Relaxed crystal structures

Cu2ZnSiTe3S (Cm), relaxed in r2SCANh:
{"group": "Cm", "cell": {"a": 8.134, "b": 8.231, "c": 7.01, "beta": 124.61}, "sites": [["Cu", "4b", 0, 0.2233, 0], ["Zn", "2a", 0.469, 0, 0.4632], ["Si", "2a", 0.0039, 0, 0.4629], ["Te", "2a", 0.6234, 0, 0.209], ["Te", "4b", 0.1192, 0.2414, 0.7316], ["S", "2a", 0.1079, 0, 0.2359]]}

Ag2ZnSiTe3S (Cm), relaxed in r2SCANh:
{"group": "Cm", "cell": {"a": 8.19, "b": 8.406, "c": 7.516, "beta": 122.33}, "sites": [["Ag", "4b", 0, 0.2204, 0], ["Zn", "2a", 0.4789, 0, 0.4684], ["Si", "2a", 0.0067, 0, 0.468], ["Te", "2a", 0.639, 0, 0.2315], ["Te", "4b", 0.1065, 0.2394, 0.7054], ["S", "2a", 0.1276, 0, 0.2736]]}

Cu2CdSiTe3S (Cm), relaxed in r2SCANh:
{"group": "Cm", "cell": {"a": 8.417, "b": 8.48, "c": 7.023, "beta": 125.52}, "sites": [["Cu", "4b", 0, 0.2244, 0], ["Cd", "2a", 0.4741, 0, 0.4616], ["Si", "2a", 0.0056, 0, 0.462], ["Te", "2a", 0.6351, 0, 0.1988], ["Te", "4b", 0.1273, 0.2295, 0.7426], ["S", "2a", 0.093, 0, 0.2256]]}

Cu2ZnGeTe3S (Cm), relaxed in r2SCANh:
{"group": "Cm", "cell": {"a": 8.204, "b": 8.297, "c": 7.08, "beta": 124.82}, "sites": [["Cu", "4b", 0, 0.2232, 0], ["Zn", "2a", 0.4654, 0, 0.4597], ["Ge", "2a", 0.0041, 0, 0.4675], ["Te", "2a", 0.6143, 0, 0.2044], ["Te", "4b", 0.1209, 0.2488, 0.7381], ["S", "2a", 0.1108, 0, 0.2284]]}

Cu2ZnSiSe3S (Cm), relaxed in r2SCANh:
{"group": "Cm", "cell": {"a": 7.661, "b": 7.723, "c": 6.664, "beta": 124.71}, "sites": [["Cu", "4b", 0, 0.2353, 0], ["Zn", "2a", 0.4863, 0, 0.481], ["Si", "2a", -0.0014, 0, 0.4821], ["Se", "2a", 0.6339, 0, 0.2321], ["Se", "4b", 0.1189, 0.2365, 0.7343], ["S", "2a", 0.1087, 0, 0.247]]}

Cu2ZnSiS4 (I-42m), relaxed in r2SCANh:
{"group": "I-42m", "cell": {"a": 5.223, "c": 10.516}, "sites": [["Cu", "4d", 0, 0.5, 0.25], ["Zn", "2a", 0, 0, 0], ["Si", "2b", 0, 0, 0.5], ["S", "8i", 0.2673, 0.2673, 0.1219]]}

Cu2ZnSiS4 (I-4), relaxed in r2SCANh:
{"group": "I-4", "cell": {"a": 5.271, "c": 10.339}, "sites": [["Cu", "2a", 0, 0, 0], ["Cu", "2c", 0, 0.5, 0.25], ["Zn", "2d", 0, 0.5, 0.75], ["Si", "2b", 0, 0, 0.5], ["S", "8g", 0.2618, 0.2673, 0.1188]]}
